Relaxed structures: amorphous Si74Na26 oxide

A learned potential made each cell by melting and quenching, and DFT then relaxed it at 0 K.

A cell of the glass, with its volume free (Na10O61Si28), relaxed in r2SCAN+rVV10:
99
Lattice="11.3226 0 0 0 11.3226 0 0 0 11.3226" pbc="T T T"
O 9.76 7.718 0.095
Si 2.188 7.939 0.091
O 3.781 7.786 0.162
O 1.901 9.472 0.509
O 7.432 3.454 0.561
O 6.931 9.738 0.638
Si 8.139 10.809 0.849
Si 0.438 2.109 0.93
O 5.445 5.796 0.911
O 1.172 0.647 1.107
O 1.551 6.819 1.072
O 10.194 1.935 1.442
O 9.452 10.077 1.404
Si 9.844 8.505 1.464
O 3.719 3.848 1.838
O 7.84 0.698 1.868
O 1.218 3.023 2.032
O 8.38 5.345 2.04
Si 7.524 3.95 2.051
Si 4.857 4.997 2.186
O 11.303 8.511 2.277
Si 0.704 7.076 2.432
Si 9.034 1.594 2.519
O 10.864 5.962 2.625
O 8.903 7.799 2.649
Si 2.558 3.272 2.871
O 6.124 4.249 2.85
Si 9.294 6.265 2.981
O 8.379 2.971 3.079
O 4.14 6.079 3.145
O 3.079 1.968 3.669
O 1.705 7.044 3.717
O 9.632 0.823 3.793
O 2.242 4.454 3.936
Si 2.848 5.941 4.114
O 5.937 9.188 4.141
O 9.111 5.911 4.542
O 4.212 11.251 4.87
O 8.406 10.069 4.967
Si 3.126 1.128 5.057
Si 9.188 0.138 5.182
Si 4.861 9.829 5.25
Na 9.442 3.561 5.283
Si 7.126 9.144 5.298
O 1.668 0.506 5.408
O 3.338 6.142 5.615
O 3.671 8.798 5.606
O 7.611 7.69 5.809
Na 0.267 8.727 5.801
O 10.592 11.111 5.907
O 8.27 1.222 5.979
Si 8.897 6.641 6.009
O 11.168 2.45 6.21
Si 0.377 0.979 6.295
O 3.515 2.081 6.303
O 6.09 9.871 6.39
Si 3.608 7.448 6.556
O 10.115 7.343 6.694
O 8.346 5.338 6.833
O 5.962 2.154 6.965
Si 7.469 1.74 7.301
O 2.119 7.577 7.276
O 4.796 7.234 7.528
Si 4.462 1.958 7.633
O 0.651 0.605 7.9
O 8.305 2.982 7.921
Na 4.864 5.058 8.006
Na 6.812 7.379 8.147
O 4.328 0.419 8.189
O 0.466 9.275 8.151
Si 8.328 4.619 8.329
O 7.383 0.556 8.392
Na 11.232 3.141 8.458
Si 1.845 8.504 8.545
O 9.677 10.679 8.53
Si 11.275 10.715 8.71
O 4.175 3.01 8.767
O 3.014 9.569 8.752
O 7.011 5.129 9.066
O 9.674 4.803 9.179
Si 8.259 10.855 9.244
Na 10.5 6.997 9.28
O 7.5 9.416 9.396
Si 3.862 10.791 9.383
O 1.573 7.664 9.912
O 4.11 5.548 10.05
O 5.108 10.147 10.168
O 0.327 10.821 10.261
Na 2.68 3.745 10.357
Na 5.774 3.722 10.357
O 2.896 0.205 10.468
O 6.074 7.593 10.491
Si 6.335 9.194 10.55
O 8.447 0.173 10.72
O 0.45 2.719 10.789
Na 9.352 3.015 10.757
Si 4.788 6.618 10.963
Na 8.079 6.018 11.099
Si 1.592 10.954 11.271

A cell of the glass, with its volume free (Na10O61Si28), relaxed in r2SCAN+rVV10:
99
Lattice="11.2271 0 0 0 11.2271 0 0 0 11.2271" pbc="T T T"
O 8.02 6.094 0.049
O 3.316 1.107 0.22
O 5.784 2.152 0.296
O 9.676 4.025 0.317
Si 9.556 5.649 0.332
Na 1.001 8.199 0.386
Si 4.175 2.342 0.645
O 7.362 8.504 1.086
O 3.757 6.033 1.272
O 4.874 9.231 1.645
Na 9.095 10.385 1.552
O 9.936 6.285 1.759
O 11 9.385 1.896
O 2.354 9.783 2.007
Si 6.457 9.398 2.12
O 4.211 2.802 2.243
O 1.308 6.452 2.27
O 6.982 10.86 2.29
Si 2.9 6.258 2.626
Si 3.667 9.175 2.742
Si 0.887 10.029 2.782
Si 11.053 6.186 2.926
Na 6.362 1.643 3.109
O 0.561 0.359 3.193
O 3.447 7.638 3.259
O 1.846 2.609 3.378
Si 3.291 3.323 3.482
O 10.961 4.704 3.53
O 3.102 4.942 3.514
O 6.561 8.499 3.49
Na 7.355 5.428 3.644
O 10.689 7.292 4.035
O 4.086 10.106 3.984
Si 0.915 1.577 4.202
O 1.238 9.264 4.211
O 6.702 3.429 4.429
O 10.83 2.398 4.73
O 3.916 2.942 4.886
Si 10.437 3.985 4.91
Si 0.337 8.236 5.046
O 8.894 4.285 5.14
Si 6.813 8.461 5.065
O 5.239 0.742 5.403
O 6.515 6.889 5.419
O 1.616 0.942 5.514
O 8.313 8.837 5.517
Si 4.607 10.472 5.457
Si 7.361 3.609 5.876
O 1.211 7.155 5.936
O 5.772 9.424 5.901
O 10.633 9.072 6.046
Si 4.7 2.167 6.052
O 0.131 4.65 6.098
O 3.371 10.45 6.512
O 8.246 2.457 6.737
O 5.831 3.017 6.752
Si 0.255 6.108 6.787
Si 9.25 8.296 6.818
Si 2.438 0.562 6.883
O 10.041 6.82 6.936
O 7.28 4.93 6.963
Si 6.817 6.459 6.981
Na 10.632 11.184 6.993
O 3.541 1.75 7.153
O 7.828 7.573 7.556
O 5.444 6.619 7.84
O 1.462 0.217 8.069
O 9.391 9.389 8.096
O 0.981 5.895 8.216
Na 2.093 8.991 8.168
Si 8.36 2.355 8.313
Na 6.821 9.673 8.391
O 9.107 0.91 8.623
Na 5.553 4.112 8.677
O 9.389 3.452 8.973
O 7.011 2.377 9.231
Si 4.999 7.255 9.292
O 3.906 8.372 9.331
O 0.354 8.508 9.485
Si 10.121 9.06 9.536
Si 0.775 5.513 9.746
O 0.597 3.886 9.894
O 6.077 11.152 9.894
Na 1.726 1.451 9.96
O 6.388 7.801 9.986
O 4.675 5.822 10.056
Si 9.482 0.67 10.2
Si 10.359 3.296 10.263
O 8.996 8.218 10.344
O 10.081 10.458 10.424
Si 6.659 1.268 10.454
O 10.679 6.116 10.471
O 10.653 1.737 10.6
O 2.087 5.895 10.59
Na 4.209 10.281 10.76
Si 7.643 7.667 10.971
O 8.189 1.015 11.109
O 3.633 3.721 11.091
Si 3.533 5.326 11.071

A cell of the glass, with its volume free (Na10O61Si28), relaxed in r2SCAN+rVV10:
99
Lattice="11.4035 0 0 0 11.4035 0 0 0 11.4035" pbc="T T T"
Si 10.021 3.328 0.186
Na 3.079 10.934 0.22
O 8.598 2.55 0.268
O 5.245 10.169 0.327
O 3.335 6.794 0.38
Si 4.923 6.508 0.579
Si 2.459 8.146 0.687
O 0.738 0.804 1.339
O 5.18 5.127 1.409
O 5.638 7.701 1.401
O 1.112 7.723 1.516
Si 5.007 9.212 1.546
O 10.567 3.877 1.621
Na 5.416 0.794 1.665
O 3.382 8.991 1.753
O 3.255 0.55 2.202
O 10.545 6.531 2.453
Si 1.775 0.889 2.6
O 8.446 4.986 2.612
Si 10.086 4.994 2.672
Si 0.374 7.482 2.92
O 5.683 9.815 2.908
Si 4.797 4.939 2.955
O 4.17 3.482 3.239
O 1.697 2.395 3.288
O 3.742 6.09 3.387
O 11.255 8.883 3.553
O 1.01 11.327 3.691
O 6.1 5.178 3.921
Si 7.632 4.694 3.967
O 1.289 6.746 4.04
Si 2.88 3.039 4.161
O 10.613 4.622 4.166
O 7.731 3.106 4.358
Si 2.614 5.996 4.545
Si 5.689 9.901 4.495
Si 0.48 10.067 4.49
O 6.089 0.022 4.906
O 2.342 4.428 4.862
O 4.24 9.577 5.118
O 8.39 5.517 5.183
O 6.711 8.881 5.236
O 3.423 2.018 5.271
O 1.707 9.389 5.296
Si 9.896 4.93 5.589
O 10.835 10.533 5.645
Si 8.135 2.785 5.911
O 3.288 6.683 5.861
Si 3.016 9.831 6.101
O 9.619 3.42 6.202
O 7.876 1.254 6.328
Na 6.09 6.301 6.273
Si 6.443 0.468 6.433
O 10.662 6.078 6.42
O 8.821 9.247 6.68
Si 3.576 1.459 6.787
O 7.107 3.652 6.803
Si 7.219 9.056 6.81
O 2.967 11.302 6.763
Si 10.254 9.845 6.993
O 5.21 1.305 7.062
O 6.646 10.534 7.338
Si 2.959 7.201 7.371
O 11.215 8.577 7.405
O 3.043 8.824 7.402
Si 11.306 6.978 7.621
O 1.485 6.636 7.739
O 6.758 7.873 7.71
O 2.843 2.296 7.887
O 10.303 10.925 8.218
Si 7.335 4.183 8.314
Na 0.593 1.945 8.364
O 6.067 5.148 8.402
O 8.679 5.084 8.425
O 4.004 6.602 8.392
O 11.267 4.072 8.493
Na 2.089 4.322 8.651
O 10.594 6.6 9.038
Na 1.875 10.214 9.006
Si 10.17 4.977 9.142
O 7.43 2.99 9.35
Si 4.822 5.563 9.36
Na 7.875 7.385 9.538
Si 9.542 10.84 9.724
O 8.459 0.655 9.803
Na 4.153 2.222 9.923
O 3.93 4.408 9.896
O 8.907 9.412 9.968
Na 6.577 10.495 10.04
O 1.716 0.752 10.209
Si 7.607 1.876 10.533
O 5.617 6.427 10.522
O 9.853 4.685 10.709
O 1.964 8.964 10.83
O 10.753 11.12 10.795
O 11.107 2.344 10.906
O 6.194 1.39 11.017
Na 11.02 8.605 11.023
Si 0.453 0.899 11.16

A cell of the glass, with its volume free (Na10O61Si28), relaxed in r2SCAN+rVV10:
99
Lattice="11.2912 0 0 0 11.2912 0 0 0 11.2912" pbc="T T T"
O 5.622 3.531 0.078
O 5.842 6.014 0.564
O 6.852 1.123 0.688
O 2.513 7.999 0.664
O 5.78 8.629 0.823
O 0.924 5.99 1.123
Si 9.686 2.654 1.166
Si 5.288 4.634 1.19
O 11.084 3.524 1.419
Na 4.364 0.573 1.464
O 10.186 1.07 1.498
O 3.703 4.776 1.541
Si 1.69 7.243 1.842
O 8.565 3.111 2.143
Si 5.542 9.006 2.401
O 0.678 8.308 2.495
O 5.998 4.29 2.62
O 4.382 10.033 2.64
Na 8.086 5.129 2.817
Na 7.33 1.316 2.863
Si 10.813 0.727 2.985
Si 0.195 3.623 2.982
Si 2.994 5.017 2.995
O 2.576 6.585 3.024
O 6.992 9.522 3.029
O 0.7 10.875 3.023
O 4.482 2.112 3.095
O 1.685 4.121 3.184
O 5.348 7.542 3.205
O 0.097 2.118 3.601
Si 5.099 3.399 3.731
O 10.441 4.641 3.744
Si 0.803 9.38 3.719
O 9.637 0.19 3.981
O 3.99 4.567 4.198
Na 4.297 0.203 4.412
O 2.115 9.092 4.617
Si 6.89 10.06 4.597
O 6.535 0.282 4.705
O 10.791 9.23 4.663
Si 5.381 7.575 4.829
O 6.028 3.132 5.015
O 8.639 3.258 5.154
Si 9.8 4.387 5.209
Si 9.719 10.34 5.153
O 6.505 6.482 5.322
O 5.809 9.05 5.336
O 8.3 9.617 5.349
O 3.941 7.243 5.479
O 9.034 5.758 5.678
Si 2.583 8.109 5.879
Si 7.266 3.089 6.016
O 11.024 3.917 6.131
Si 7.567 5.943 6.406
O 1.541 7.077 6.44
Na 3.072 5.274 6.598
O 10.119 10.908 6.596
O 7.106 4.465 6.926
O 7.408 1.857 6.998
O 3.147 9.168 7.013
O 0.036 1.668 7.593
Si 11.207 3.249 7.596
O 7.667 6.871 7.707
O 1.119 10.599 7.772
Si 10.988 0.102 7.9
O 5.011 1.339 7.936
Na 8.436 9.561 7.872
Na 0.188 6.659 8.097
Si 6.632 1.167 8.247
O 1.229 4.009 8.155
Si 2.449 9.867 8.272
O 9.876 3.716 8.405
O 3.776 4.454 8.676
O 7.132 11.056 8.698
O 2.647 2.028 9.037
O 3.452 10.837 9.047
Si 3.937 1.071 9.122
Na 5.953 4.424 9.07
Si 2.517 3.652 9.156
O 10.246 11.012 9.233
Si 8.239 6.855 9.265
O 9.597 7.656 9.27
O 2.04 8.789 9.447
O 6.832 2.273 9.503
O 8.298 5.264 9.784
Si 9.558 4.225 9.903
O 1.765 6.405 10.014
O 6.993 7.51 10.079
O 4.334 7.457 10.175
Na 10.965 9.158 10.196
O 10.808 5.137 10.387
Si 2.742 7.656 10.38
Na 8.488 0.35 10.48
O 4.635 1.287 10.574
O 1.897 3.945 10.675
O 9.378 2.924 10.86
Si 6.083 2.007 10.951
Si 1.02 5.27 10.955
Si 5.721 7.43 11.066
